Relaxed structures from a DFT study of Si on an inner site of N in free-standing monolayer WSi2N4

They can include metastable forms and reference structures, such as a clean host or a free molecule. Learned potentials proposed many of the starting structures, and made any amorphous part.

A slab (N143Si73W36, charge +2, net moment 3 μB), relaxed in r2SCAN+rVV10:
252
Lattice="17.354 0 0 -8.677 15.029 0 0 0 23" pbc="T T F"
N 1.454 0.831 7.891
N 4.349 0.83 7.902
N 7.233 0.834 7.917
N 10.121 0.834 7.917
N 13.005 0.83 7.902
N 15.9 0.831 7.891
N 0 3.349 7.891
N 2.894 3.341 7.913
N 5.785 3.34 7.92
N 8.677 3.34 7.919
N 11.569 3.34 7.92
N 14.459 3.341 7.913
N 4.338 5.845 7.92
N 7.231 5.845 7.918
N 10.123 5.845 7.918
N 13.016 5.845 7.92
N -1.447 5.856 7.902
N 1.446 5.856 7.902
N 5.785 8.349 7.919
N 8.677 8.35 7.918
N 11.569 8.349 7.919
N -2.893 8.352 7.917
N 0 8.354 7.918
N 2.893 8.352 7.917
N -4.337 10.853 7.917
N -1.446 10.855 7.917
N 1.445 10.855 7.917
N 4.336 10.853 7.917
N 7.23 10.855 7.92
N 10.123 10.855 7.92
N -5.775 13.353 7.902
N -2.889 13.357 7.918
N 0 13.358 7.917
N 2.888 13.357 7.918
N 5.775 13.353 7.902
N 8.677 13.357 7.913
Si 0 1.67 8.356
Si 2.901 1.665 8.371
Si 5.788 1.669 8.394
Si 8.677 1.67 8.396
Si 11.566 1.669 8.393
Si 14.453 1.665 8.371
Si -1.446 4.185 8.371
Si 1.446 4.185 8.371
Si 4.34 4.176 8.399
Si 7.231 4.175 8.396
Si 10.123 4.175 8.396
Si 13.014 4.176 8.399
Si -2.893 6.683 8.393
Si 0 6.685 8.391
Si 2.893 6.683 8.394
Si 5.785 6.68 8.396
Si 8.677 6.68 8.396
Si 11.569 6.68 8.396
Si -4.339 9.184 8.396
Si -1.447 9.187 8.395
Si 1.446 9.187 8.395
Si 4.339 9.184 8.396
Si 7.231 9.184 8.396
Si 10.123 9.184 8.396
Si -5.782 11.687 8.394
Si -2.891 11.688 8.395
Si 0 11.689 8.395
Si 2.891 11.688 8.395
Si 5.782 11.687 8.394
Si 8.677 11.687 8.399
Si -7.222 14.19 8.371
Si -4.334 14.192 8.391
Si -1.444 14.194 8.395
Si 1.444 14.194 8.395
Si 4.334 14.192 8.391
Si 7.222 14.19 8.371
N 0 1.67 10.085
N 2.93 1.652 10.113
N 5.79 1.668 10.138
N 8.677 1.671 10.138
N 11.564 1.668 10.138
N 14.424 1.652 10.113
N -1.45 4.217 10.113
N 1.45 4.217 10.113
N 4.34 4.176 10.142
N 7.231 4.176 10.139
N 10.123 4.176 10.139
N 13.014 4.176 10.142
N -2.893 6.685 10.138
N 0 6.68 10.139
N 2.893 6.685 10.138
N 5.786 6.679 10.139
N 8.677 6.68 10.138
N 11.568 6.679 10.139
N -4.339 9.184 10.138
N -1.446 9.186 10.137
N 1.446 9.186 10.138
N 4.339 9.184 10.138
N 7.232 9.184 10.139
N 10.122 9.184 10.139
N -5.781 11.686 10.138
N -2.891 11.689 10.137
N 0 11.689 10.138
N 2.891 11.689 10.137
N 5.78 11.686 10.138
N 8.677 11.687 10.142
N -7.197 14.17 10.113
N -4.338 14.194 10.139
N -1.445 14.194 10.137
N 1.445 14.194 10.137
N 4.338 14.194 10.139
N 7.197 14.17 10.113
W 1.495 2.533 11.308
W 15.858 2.533 11.308
W 8.677 14.973 11.308
W 5.789 0 11.385
W 8.677 0 11.385
W 11.564 0 11.385
W 4.347 2.503 11.391
W 7.233 2.505 11.385
W 10.12 2.506 11.385
W 13.007 2.503 11.391
W -2.895 5.018 11.391
W 0 5.014 11.388
W 2.894 5.018 11.391
W 5.787 5.011 11.387
W 8.677 5.011 11.387
W 11.567 5.011 11.387
W -4.34 7.517 11.385
W -1.449 7.519 11.385
W 1.448 7.519 11.385
W 4.34 7.517 11.385
W 7.232 7.514 11.387
W 10.122 7.514 11.387
W -5.784 10.017 11.385
W -2.892 10.02 11.385
W 0 10.02 11.386
W 2.892 10.02 11.385
W 5.784 10.017 11.385
W 8.677 10.017 11.387
W -7.225 12.518 11.391
W -4.336 12.52 11.385
W -1.446 12.524 11.386
W 1.445 12.524 11.386
W 4.336 12.52 11.385
W 7.225 12.518 11.391
W -5.781 15.027 11.388
W 5.781 15.027 11.388
N 5.792 1.668 12.633
N 8.677 1.671 12.633
N 11.561 1.668 12.633
N 4.338 4.175 12.636
N 7.231 4.175 12.634
N 10.123 4.175 12.634
N 13.016 4.175 12.636
N -2.895 6.688 12.633
N 0 6.679 12.632
N 2.894 6.688 12.633
N 5.785 6.68 12.634
N 8.677 6.68 12.635
N 11.569 6.68 12.634
N -4.339 9.184 12.633
N -1.446 9.186 12.634
N 1.446 9.186 12.634
N 4.339 9.184 12.633
N 7.231 9.184 12.634
N 10.123 9.184 12.634
N -5.779 11.684 12.633
N -2.891 11.689 12.634
N 0 11.689 12.634
N 2.891 11.689 12.634
N 5.779 11.684 12.633
N 8.677 11.69 12.636
N -4.34 14.195 12.632
N -1.445 14.194 12.634
N 1.445 14.194 12.634
N 4.339 14.195 12.632
N 2.888 1.666 12.651
N 14.466 1.666 12.651
N -1.44 4.173 12.651
N 1.44 4.173 12.651
N -7.229 14.201 12.651
N 7.229 14.201 12.651
Si 0 1.671 12.881
Si 2.899 1.664 14.414
Si 5.792 1.67 14.374
Si 8.677 1.671 14.375
Si 11.561 1.67 14.374
Si 14.455 1.664 14.414
Si -1.445 4.184 14.414
Si 1.444 4.184 14.414
Si 4.34 4.176 14.376
Si 7.232 4.176 14.376
Si 10.122 4.176 14.376
Si 13.014 4.176 14.376
Si -2.896 6.687 14.374
Si 0 6.688 14.375
Si 2.896 6.687 14.374
Si 5.786 6.68 14.376
Si 8.677 6.68 14.376
Si 11.568 6.68 14.376
Si -4.339 9.184 14.375
Si -1.447 9.187 14.375
Si 1.447 9.187 14.375
Si 4.339 9.184 14.375
Si 7.231 9.184 14.376
Si 10.123 9.184 14.376
Si -5.781 11.683 14.374
Si -2.891 11.688 14.375
Si 0 11.689 14.375
Si 2.89 11.688 14.375
Si 5.78 11.683 14.374
Si 8.677 11.687 14.376
Si -7.223 14.191 14.414
Si -4.331 14.19 14.375
Si -1.444 14.193 14.375
Si 1.443 14.193 14.375
Si 4.331 14.19 14.375
Si 7.222 14.191 14.414
N 4.353 0.831 14.854
N 7.234 0.834 14.855
N 10.119 0.834 14.855
N 13 0.831 14.854
N 2.892 3.34 14.87
N 5.785 3.339 14.854
N 8.677 3.34 14.854
N 11.569 3.339 14.854
N 14.462 3.34 14.87
N 4.338 5.845 14.854
N 7.231 5.845 14.855
N 10.123 5.845 14.855
N 13.016 5.845 14.854
N -1.45 5.86 14.854
N 1.45 5.86 14.854
N 5.785 8.35 14.854
N 8.677 8.35 14.855
N 11.569 8.35 14.854
N -2.893 8.353 14.855
N 0 8.354 14.853
N 2.893 8.353 14.855
N -4.336 10.852 14.855
N -1.445 10.855 14.855
N 1.445 10.855 14.855
N 4.336 10.852 14.855
N 7.23 10.855 14.854
N 10.124 10.855 14.854
N -5.774 13.349 14.854
N 5.773 13.349 14.854
N -2.888 13.357 14.853
N 0 13.358 14.855
N 2.888 13.357 14.853
N 8.677 13.36 14.87
Si -0.001 1.67 14.993
N 1.524 0.79 15.108
N 15.829 0.79 15.109
N 0 3.43 15.109

A slab (N143Si73W36, charge +2, net moment 1 μB), relaxed in r2SCAN+rVV10:
252
Lattice="17.354 0 0 -8.677 15.029 0 0 0 23" pbc="T T F"
N 1.453 0.833 7.896
N 4.35 0.829 7.896
N 7.234 0.833 7.913
N 10.12 0.833 7.913
N 13.003 0.829 7.897
N 15.9 0.833 7.897
N 0 3.349 7.898
N 2.893 3.341 7.917
N 5.785 3.34 7.917
N 8.677 3.34 7.915
N 11.569 3.34 7.917
N 14.46 3.341 7.917
N 4.338 5.845 7.918
N 7.231 5.845 7.916
N 10.123 5.845 7.916
N 13.015 5.846 7.917
N -1.447 5.855 7.905
N 1.446 5.855 7.905
N -2.893 8.352 7.916
N 0 8.353 7.917
N 2.893 8.352 7.916
N 5.785 8.35 7.918
N 8.677 8.351 7.917
N 11.568 8.35 7.918
N -4.338 10.854 7.916
N -1.446 10.854 7.915
N 1.446 10.854 7.916
N 4.337 10.854 7.916
N 7.231 10.856 7.92
N 10.123 10.856 7.92
N -5.776 13.355 7.903
N -2.888 13.356 7.915
N 0 13.357 7.913
N 2.888 13.356 7.915
N 5.776 13.355 7.904
N 8.677 13.359 7.912
Si 0 1.672 8.369
Si 2.902 1.664 8.371
Si 5.788 1.668 8.389
Si 8.677 1.67 8.391
Si 11.565 1.668 8.389
Si 14.451 1.664 8.373
Si -1.445 4.183 8.384
Si 1.444 4.183 8.384
Si 4.339 4.176 8.397
Si 7.231 4.175 8.393
Si 10.122 4.175 8.393
Si 13.014 4.176 8.397
Si -2.893 6.682 8.392
Si 0 6.684 8.39
Si 2.892 6.682 8.392
Si 5.785 6.68 8.394
Si 8.677 6.681 8.394
Si 11.569 6.68 8.394
Si -4.339 9.185 8.394
Si -1.447 9.186 8.393
Si 1.446 9.186 8.393
Si 4.339 9.185 8.394
Si 7.231 9.185 8.395
Si 10.122 9.185 8.395
Si -5.783 11.689 8.393
Si -2.891 11.688 8.392
Si 0 11.689 8.392
Si 2.891 11.688 8.393
Si 5.782 11.689 8.393
Si 8.677 11.69 8.399
Si -7.224 14.192 8.374
Si -4.334 14.192 8.388
Si -1.444 14.193 8.391
Si 1.444 14.193 8.391
Si 4.333 14.192 8.389
Si 7.223 14.192 8.376
N 2.948 1.636 10.111
N 14.405 1.635 10.112
N 0 1.672 10.099
N 5.795 1.667 10.134
N 8.677 1.67 10.134
N 11.559 1.667 10.134
N -1.441 4.221 10.123
N 1.44 4.219 10.124
N 4.342 4.177 10.139
N 7.232 4.176 10.136
N 10.121 4.176 10.136
N 13.012 4.178 10.139
N -2.895 6.686 10.136
N 0 6.686 10.139
N 2.895 6.685 10.136
N 5.786 6.68 10.137
N 8.677 6.682 10.137
N 11.568 6.681 10.137
N -4.34 9.186 10.136
N -1.446 9.187 10.137
N 1.446 9.187 10.137
N 4.339 9.186 10.137
N 7.233 9.186 10.138
N 10.121 9.186 10.138
N -5.781 11.688 10.137
N -2.891 11.688 10.136
N 0 11.689 10.136
N 2.891 11.688 10.136
N 5.781 11.688 10.138
N 8.677 11.691 10.143
N -7.205 14.173 10.116
N -4.332 14.19 10.136
N -1.443 14.192 10.134
N 1.443 14.191 10.134
N 4.332 14.191 10.136
N 7.206 14.174 10.117
W 1.518 2.517 11.315
W 15.835 2.52 11.315
W 8.679 14.981 11.314
W 2.903 0.001 11.383
W 8.677 -0.001 11.38
W 14.45 0.002 11.383
W 4.356 2.502 11.383
W 7.234 2.505 11.38
W 10.119 2.505 11.38
W 12.997 2.502 11.383
W -2.894 5.021 11.386
W -0.001 5.025 11.385
W 2.893 5.02 11.386
W 5.787 5.01 11.382
W 8.677 5.013 11.381
W 11.566 5.01 11.382
W -4.342 7.519 11.381
W -1.45 7.519 11.382
W 1.449 7.519 11.382
W 4.341 7.519 11.381
W 7.231 7.515 11.382
W 10.123 7.515 11.382
W -5.786 10.018 11.382
W -2.891 10.02 11.382
W 0 10.022 11.382
W 2.891 10.02 11.382
W 5.785 10.018 11.382
W 8.677 10.022 11.384
W -7.223 12.522 11.389
W -4.335 12.521 11.381
W -1.446 12.523 11.381
W 1.445 12.523 11.381
W 4.335 12.521 11.381
W 7.223 12.523 11.389
W -2.884 15.026 11.38
W 2.884 15.026 11.38
N 2.91 1.658 12.645
N 5.796 1.667 12.626
N 8.677 1.67 12.626
N 11.557 1.667 12.626
N 14.443 1.658 12.645
N -1.447 4.181 12.64
N 1.445 4.178 12.64
N 4.341 4.176 12.627
N 7.232 4.175 12.626
N 10.121 4.175 12.626
N 13.012 4.177 12.627
N -2.897 6.687 12.627
N 0 6.686 12.627
N 2.896 6.687 12.627
N 5.785 6.68 12.627
N 8.677 6.681 12.628
N 11.568 6.681 12.627
N -4.34 9.185 12.627
N -1.446 9.187 12.627
N 1.446 9.187 12.627
N 4.339 9.185 12.627
N 7.231 9.185 12.628
N 10.122 9.185 12.628
N -5.779 11.684 12.627
N -2.891 11.688 12.627
N 0 11.69 12.627
N 2.891 11.688 12.627
N 5.779 11.685 12.627
N 8.677 11.693 12.631
N -7.232 14.21 12.645
N -4.333 14.192 12.626
N -1.443 14.192 12.627
N 1.443 14.192 12.627
N 4.333 14.192 12.626
N 7.233 14.21 12.645
Si -0.003 1.741 12.863
Si 2.898 1.661 14.406
Si 5.792 1.668 14.367
Si 8.677 1.67 14.368
Si 11.562 1.668 14.367
Si 14.455 1.662 14.405
Si -1.447 4.182 14.401
Si 1.446 4.182 14.401
Si 4.339 4.174 14.368
Si 7.231 4.175 14.369
Si 10.122 4.175 14.369
Si 13.014 4.174 14.367
Si -2.896 6.686 14.368
Si 0 6.688 14.371
Si 2.895 6.685 14.368
Si 5.785 6.679 14.369
Si 8.677 6.68 14.37
Si 11.569 6.679 14.369
Si -4.339 9.184 14.369
Si -1.447 9.186 14.37
Si 1.446 9.186 14.37
Si 4.339 9.184 14.369
Si 7.231 9.184 14.37
Si 10.123 9.184 14.37
Si -5.781 11.684 14.368
Si -2.891 11.687 14.37
Si 0 11.689 14.37
Si 2.89 11.687 14.37
Si 5.78 11.684 14.368
Si 8.677 11.69 14.371
Si -7.223 14.194 14.407
Si -4.331 14.19 14.369
Si -1.443 14.193 14.37
Si 1.443 14.193 14.37
Si 4.33 14.19 14.37
Si 7.223 14.194 14.406
N 4.355 0.829 14.85
N 7.235 0.833 14.848
N 10.119 0.833 14.848
N 5.785 3.338 14.845
N 8.677 3.339 14.847
N 11.568 3.338 14.845
N 4.338 5.844 14.847
N 7.231 5.844 14.848
N 10.123 5.844 14.848
N 13.016 5.844 14.847
N -1.45 5.859 14.847
N 1.45 5.859 14.847
N 5.785 8.349 14.847
N 8.677 8.349 14.849
N 11.569 8.349 14.847
N -2.894 8.353 14.848
N 0 8.355 14.849
N 2.893 8.353 14.848
N -4.336 10.852 14.849
N -1.445 10.854 14.849
N 1.445 10.854 14.849
N 4.336 10.852 14.849
N 7.23 10.855 14.848
N 10.124 10.855 14.848
N -5.773 13.349 14.846
N 5.773 13.349 14.846
N -2.887 13.356 14.848
N 0 13.357 14.849
N 2.887 13.356 14.848
N 12.999 0.829 14.85
N 2.892 3.338 14.861
N 14.461 3.338 14.861
N 8.677 13.36 14.864
Si 0 1.662 14.974
N 1.525 0.788 15.104
N 15.829 0.788 15.103
N 0 3.428 15.091

A slab (N143Si73W36, charge +1, net moment 2 μB), relaxed in r2SCAN+rVV10:
252
Lattice="17.354 0 0 -8.677 15.029 0 0 0 23" pbc="T T F"
N 1.453 0.832 7.888
N 4.35 0.828 7.889
N 7.233 0.833 7.906
N 10.119 0.833 7.906
N 13.003 0.829 7.89
N 15.9 0.832 7.889
N -0.001 3.349 7.891
N 2.893 3.341 7.908
N 5.784 3.339 7.911
N 8.676 3.34 7.909
N 11.568 3.339 7.91
N 14.46 3.341 7.91
N 4.338 5.845 7.912
N 7.23 5.845 7.91
N 10.122 5.845 7.909
N 13.015 5.846 7.91
N -1.447 5.856 7.895
N 1.446 5.854 7.898
N 5.785 8.35 7.911
N -2.893 8.353 7.909
N 0 8.353 7.91
N 2.893 8.351 7.91
N 8.676 8.35 7.91
N 11.568 8.35 7.91
N -4.337 10.853 7.909
N -1.446 10.854 7.908
N 1.446 10.854 7.909
N 4.337 10.853 7.91
N 7.231 10.855 7.913
N 10.123 10.856 7.913
N -5.776 13.354 7.894
N -2.888 13.356 7.907
N 0 13.357 7.906
N 2.888 13.356 7.908
N 5.776 13.355 7.898
N 8.676 13.358 7.906
Si -0.001 1.672 8.369
Si 2.902 1.664 8.371
Si 5.788 1.667 8.39
Si 8.676 1.669 8.393
Si 11.565 1.668 8.39
Si 14.451 1.664 8.375
Si -1.446 4.184 8.383
Si 1.444 4.182 8.385
Si 4.338 4.175 8.398
Si 7.23 4.175 8.394
Si 10.122 4.175 8.394
Si 13.014 4.175 8.398
Si -2.893 6.683 8.392
Si -0.001 6.684 8.391
Si 2.891 6.682 8.393
Si 5.784 6.68 8.396
Si 8.676 6.68 8.395
Si 11.568 6.68 8.395
Si -4.339 9.185 8.394
Si -1.447 9.186 8.394
Si 1.446 9.185 8.394
Si 4.338 9.185 8.395
Si 7.231 9.185 8.396
Si 10.122 9.185 8.396
Si -5.782 11.689 8.393
Si -2.891 11.688 8.393
Si 0 11.688 8.393
Si 2.891 11.688 8.394
Si 5.782 11.689 8.394
Si 8.676 11.69 8.4
Si -7.223 14.191 8.373
Si -4.333 14.191 8.389
Si -1.444 14.192 8.392
Si 1.444 14.192 8.392
Si 4.333 14.192 8.39
Si 7.223 14.193 8.379
N 2.947 1.639 10.105
N 14.405 1.633 10.109
N -0.001 1.672 10.094
N 5.794 1.666 10.13
N 8.676 1.67 10.131
N 11.559 1.667 10.13
N -1.44 4.227 10.117
N 1.442 4.214 10.12
N 4.34 4.177 10.137
N 7.231 4.176 10.133
N 10.12 4.176 10.133
N 13.01 4.178 10.136
N -2.896 6.687 10.132
N 0 6.686 10.134
N 2.894 6.684 10.134
N 5.785 6.68 10.134
N 8.676 6.681 10.133
N 11.567 6.681 10.133
N -4.34 9.186 10.133
N -1.446 9.187 10.133
N 1.446 9.186 10.133
N 4.339 9.185 10.133
N 7.232 9.186 10.135
N 10.121 9.185 10.134
N -5.78 11.687 10.133
N -2.891 11.687 10.132
N 0 11.689 10.132
N 2.891 11.688 10.133
N 5.781 11.688 10.134
N 8.676 11.691 10.139
N -7.201 14.169 10.109
N -4.332 14.19 10.131
N -1.443 14.192 10.131
N 1.443 14.191 10.131
N 4.332 14.19 10.133
N 7.206 14.176 10.116
W 1.516 2.514 11.313
W 15.835 2.528 11.315
W 8.688 14.978 11.312
W 2.902 0.001 11.381
W 8.677 -0.001 11.38
W 14.448 0.003 11.383
W 4.354 2.5 11.383
W 7.234 2.505 11.379
W 10.118 2.505 11.379
W 12.997 2.501 11.382
W -2.896 5.023 11.384
W -0.004 5.023 11.384
W 2.892 5.018 11.387
W 5.786 5.01 11.382
W 8.676 5.012 11.381
W 11.566 5.011 11.381
W -4.342 7.519 11.38
W -1.449 7.52 11.381
W 1.448 7.518 11.381
W 4.34 7.517 11.381
W 7.23 7.515 11.382
W 10.122 7.515 11.382
W -5.785 10.018 11.381
W -2.892 10.02 11.381
W 0 10.021 11.381
W 2.891 10.019 11.381
W 5.784 10.018 11.381
W 8.677 10.021 11.383
W -7.223 12.521 11.387
W -4.334 12.52 11.38
W -1.445 12.523 11.38
W 1.445 12.523 11.381
W 4.335 12.521 11.381
W 7.223 12.524 11.389
W -2.884 15.026 11.379
W 2.884 15.026 11.379
N 2.905 1.657 12.648
N 5.796 1.666 12.628
N 8.676 1.67 12.628
N 11.557 1.667 12.628
N 14.441 1.659 12.647
N -1.449 4.186 12.644
N 1.443 4.172 12.643
N 4.339 4.175 12.63
N 7.232 4.175 12.629
N 10.12 4.175 12.628
N 13.011 4.177 12.628
N -2.897 6.688 12.629
N -0.001 6.686 12.629
N 2.895 6.686 12.63
N 5.785 6.68 12.629
N 8.676 6.681 12.63
N 11.568 6.681 12.629
N -4.34 9.185 12.629
N -1.446 9.187 12.63
N 1.446 9.186 12.63
N 4.338 9.185 12.629
N 7.231 9.185 12.63
N 10.122 9.185 12.63
N -5.778 11.684 12.629
N -2.891 11.688 12.629
N 0 11.689 12.63
N 2.891 11.688 12.629
N 5.779 11.685 12.629
N 8.677 11.692 12.632
N -7.229 14.207 12.648
N -4.334 14.192 12.627
N -1.443 14.192 12.629
N 1.443 14.192 12.629
N 4.332 14.192 12.628
N 7.235 14.211 12.646
Si -0.02 1.733 12.859
Si 2.896 1.661 14.405
Si 5.791 1.668 14.365
Si 8.677 1.669 14.366
Si 11.562 1.668 14.365
Si 14.456 1.662 14.403
Si -1.446 4.182 14.4
Si 1.445 4.181 14.4
Si 4.339 4.174 14.366
Si 7.231 4.175 14.367
Si 10.122 4.175 14.366
Si 13.014 4.174 14.365
Si -2.896 6.686 14.365
Si -0.001 6.687 14.369
Si 2.895 6.685 14.366
Si 5.785 6.679 14.367
Si 8.677 6.679 14.368
Si 11.568 6.679 14.367
Si -4.339 9.184 14.367
Si -1.447 9.186 14.368
Si 1.446 9.186 14.368
Si 4.338 9.184 14.367
Si 7.231 9.184 14.368
Si 10.123 9.184 14.368
Si -5.781 11.684 14.366
Si -2.89 11.687 14.368
Si 0 11.689 14.368
Si 2.89 11.687 14.368
Si 5.781 11.684 14.366
Si 8.677 11.69 14.369
Si -7.222 14.195 14.406
Si -4.331 14.19 14.367
Si -1.444 14.192 14.368
Si 1.443 14.193 14.368
Si 4.33 14.19 14.368
Si 7.223 14.195 14.404
N 4.355 0.829 14.855
N 7.234 0.833 14.853
N 10.119 0.833 14.853
N 12.998 0.829 14.856
N 2.892 3.338 14.867
N 5.785 3.338 14.851
N 8.677 3.339 14.852
N 11.568 3.338 14.851
N 14.461 3.338 14.867
N 4.338 5.844 14.852
N 7.231 5.844 14.853
N 10.123 5.844 14.853
N 13.015 5.845 14.852
N -1.451 5.86 14.854
N 1.45 5.859 14.852
N 5.785 8.349 14.853
N 8.677 8.349 14.854
N 11.569 8.349 14.853
N -2.894 8.353 14.854
N 0 8.355 14.854
N 2.893 8.353 14.854
N -4.336 10.852 14.854
N -1.445 10.854 14.854
N 1.445 10.854 14.854
N 4.336 10.852 14.854
N 7.23 10.855 14.853
N 10.124 10.855 14.853
N -5.773 13.349 14.852
N 5.773 13.349 14.851
N -2.887 13.356 14.853
N 0 13.357 14.855
N 2.887 13.356 14.853
N 8.677 13.36 14.869
Si 0 1.664 14.965
N 1.525 0.788 15.112
N 15.828 0.787 15.11
N 0 3.43 15.101

A slab (N143Si73W36, charge +1), relaxed in r2SCAN+rVV10:
252
Lattice="17.354 0 0 -8.677 15.029 0 0 0 23" pbc="T T F"
N 1.451 0.831 7.903
N 4.347 0.83 7.898
N 7.233 0.833 7.909
N 10.12 0.833 7.91
N 13.006 0.829 7.899
N 15.901 0.831 7.904
N 0 3.346 7.904
N 2.892 3.339 7.917
N 5.784 3.339 7.914
N 8.676 3.34 7.912
N 11.569 3.339 7.914
N 14.461 3.339 7.917
N 4.337 5.844 7.914
N 7.23 5.844 7.911
N 10.123 5.844 7.911
N 13.016 5.844 7.914
N -1.447 5.855 7.898
N 1.446 5.855 7.898
N 5.784 8.349 7.911
N 8.676 8.349 7.911
N 11.569 8.349 7.911
N -2.893 8.352 7.909
N -0.001 8.355 7.909
N 2.892 8.352 7.909
N -4.337 10.853 7.909
N -1.446 10.855 7.908
N 1.445 10.855 7.908
N 4.335 10.853 7.909
N 7.23 10.855 7.914
N 10.123 10.855 7.914
N -5.776 13.354 7.898
N -2.888 13.356 7.909
N -0.001 13.358 7.908
N 2.887 13.356 7.909
N 5.775 13.354 7.899
N 8.676 13.359 7.917
Si -0.001 1.67 8.391
Si 2.898 1.664 8.391
Si 5.786 1.667 8.393
Si 8.676 1.669 8.394
Si 11.567 1.667 8.393
Si 14.455 1.664 8.391
Si -1.445 4.183 8.391
Si 1.444 4.183 8.391
Si 4.337 4.174 8.401
Si 7.23 4.174 8.396
Si 10.123 4.174 8.396
Si 13.016 4.174 8.401
Si -2.891 6.682 8.393
Si -0.001 6.684 8.391
Si 2.89 6.682 8.393
Si 5.784 6.679 8.396
Si 8.676 6.679 8.395
Si 11.569 6.679 8.396
Si -4.339 9.184 8.394
Si -1.447 9.186 8.393
Si 1.446 9.186 8.393
Si 4.338 9.184 8.394
Si 7.23 9.185 8.396
Si 10.123 9.185 8.396
Si -5.782 11.689 8.393
Si -2.891 11.688 8.393
Si -0.001 11.689 8.393
Si 2.89 11.688 8.393
Si 5.781 11.689 8.393
Si 8.676 11.69 8.401
Si -7.223 14.192 8.391
Si -4.335 14.191 8.392
Si -1.445 14.193 8.393
Si 1.444 14.193 8.393
Si 4.334 14.191 8.392
Si 7.222 14.191 8.391
N 2.94 1.636 10.124
N 14.413 1.637 10.125
N -0.001 1.669 10.116
N 5.794 1.666 10.134
N 8.677 1.669 10.133
N 11.559 1.666 10.134
N -1.442 4.232 10.124
N 1.441 4.234 10.124
N 4.341 4.176 10.139
N 7.231 4.175 10.135
N 10.122 4.175 10.135
N 13.012 4.176 10.139
N -2.895 6.689 10.134
N -0.001 6.695 10.134
N 2.894 6.689 10.134
N 5.785 6.68 10.135
N 8.677 6.679 10.134
N 11.567 6.68 10.135
N -4.338 9.185 10.133
N -1.447 9.189 10.133
N 1.445 9.19 10.132
N 4.337 9.185 10.133
N 7.23 9.183 10.135
N 10.122 9.183 10.135
N -5.778 11.682 10.134
N -2.888 11.687 10.133
N -0.001 11.689 10.132
N 2.887 11.686 10.133
N 5.776 11.682 10.134
N 8.676 11.686 10.139
N -7.179 14.169 10.124
N -4.326 14.186 10.134
N -1.442 14.191 10.133
N 1.441 14.191 10.133
N 4.325 14.186 10.135
N 7.177 14.169 10.124
W 1.505 2.54 11.327
W 15.848 2.54 11.327
W 8.676 14.958 11.328
W 4.353 2.497 11.384
W 7.235 2.505 11.38
W 10.118 2.505 11.38
W 13 2.497 11.384
W -2.894 5.026 11.384
W 0 5.031 11.383
W 2.893 5.027 11.384
W 5.785 5.01 11.381
W 8.677 5.01 11.381
W 11.568 5.01 11.381
W -4.341 7.518 11.379
W -1.448 7.525 11.38
W 1.447 7.525 11.38
W 4.34 7.518 11.379
W 7.231 7.514 11.381
W 10.122 7.514 11.381
W -5.783 10.015 11.379
W -2.891 10.02 11.38
W -0.001 10.022 11.38
W 2.89 10.02 11.38
W 5.782 10.015 11.379
W 8.677 10.018 11.381
W -7.218 12.515 11.384
W -4.331 12.517 11.38
W -1.444 12.522 11.38
W 1.442 12.522 11.38
W 4.33 12.517 11.38
W 7.216 12.515 11.384
W -5.766 15.019 11.383
W -2.883 15.025 11.38
W -0.001 15.026 11.38
W 2.882 15.025 11.38
W 5.765 15.018 11.384
N 2.907 1.659 12.64
N 5.797 1.667 12.626
N 8.676 1.669 12.627
N 11.556 1.666 12.626
N 14.446 1.658 12.64
N -1.445 4.193 12.64
N 1.444 4.194 12.64
N 4.34 4.176 12.626
N 7.232 4.175 12.627
N 10.121 4.175 12.627
N 13.013 4.176 12.626
N -2.896 6.692 12.626
N -0.001 6.695 12.626
N 2.895 6.692 12.626
N 5.785 6.68 12.627
N 8.677 6.679 12.627
N 11.568 6.68 12.626
N -4.338 9.184 12.626
N -1.447 9.19 12.628
N 1.445 9.19 12.628
N 4.337 9.184 12.627
N 7.23 9.183 12.627
N 10.123 9.183 12.626
N -5.776 11.68 12.626
N -2.888 11.686 12.628
N -0.001 11.689 12.628
N 2.887 11.686 12.628
N 5.775 11.68 12.626
N 8.677 11.687 12.626
N -7.214 14.186 12.64
N -4.326 14.186 12.627
N -1.442 14.191 12.628
N 1.441 14.191 12.628
N 4.325 14.186 12.627
N 7.212 14.186 12.64
Si 0.001 1.671 12.837
Si 2.894 1.663 14.394
Si 5.789 1.668 14.364
Si 8.676 1.669 14.366
Si 11.563 1.668 14.364
Si 14.459 1.662 14.395
Si -1.442 4.18 14.394
Si 1.441 4.18 14.394
Si 4.336 4.173 14.363
Si 7.23 4.174 14.365
Si 10.123 4.174 14.365
Si 13.017 4.173 14.363
Si -2.894 6.685 14.363
Si -0.001 6.687 14.367
Si 2.893 6.685 14.363
Si 5.784 6.679 14.365
Si 8.676 6.679 14.366
Si 11.569 6.679 14.365
Si -4.339 9.184 14.365
Si -1.447 9.187 14.367
Si 1.446 9.187 14.367
Si 4.337 9.184 14.365
Si 7.23 9.184 14.365
Si 10.122 9.185 14.365
Si -5.781 11.685 14.363
Si -2.891 11.687 14.367
Si -0.001 11.689 14.368
Si 2.889 11.687 14.367
Si 5.779 11.685 14.364
Si 8.676 11.691 14.363
Si -7.224 14.196 14.394
Si -4.332 14.19 14.367
Si -1.445 14.193 14.367
Si 1.443 14.193 14.367
Si 4.33 14.189 14.367
Si 7.223 14.196 14.395
N 5.784 3.339 14.848
N 8.676 3.339 14.85
N 11.569 3.338 14.848
N 4.337 5.844 14.848
N 13.016 5.844 14.848
N 5.784 8.349 14.85
N 11.569 8.349 14.849
N 7.229 10.855 14.848
N 10.123 10.855 14.848
N 4.353 0.83 14.851
N 7.234 0.833 14.852
N 10.119 0.833 14.852
N 12.999 0.829 14.851
Si -0.001 1.669 14.947
N 2.89 3.339 14.861
N 14.462 3.338 14.861
N 7.23 5.844 14.851
N 10.123 5.844 14.85
N -1.45 5.86 14.85
N 1.449 5.86 14.851
N 8.676 8.349 14.85
N -2.894 8.353 14.851
N -0.001 8.356 14.852
N 2.892 8.353 14.851
N -4.336 10.851 14.851
N -1.446 10.855 14.853
N 1.444 10.855 14.853
N 4.334 10.851 14.851
N -5.773 13.348 14.85
N 5.771 13.348 14.851
N -2.887 13.355 14.852
N -0.001 13.357 14.853
N 2.885 13.355 14.853
N 8.676 13.361 14.861
N 1.525 0.789 15.1
N 15.827 0.788 15.102
N -0.001 3.431 15.1
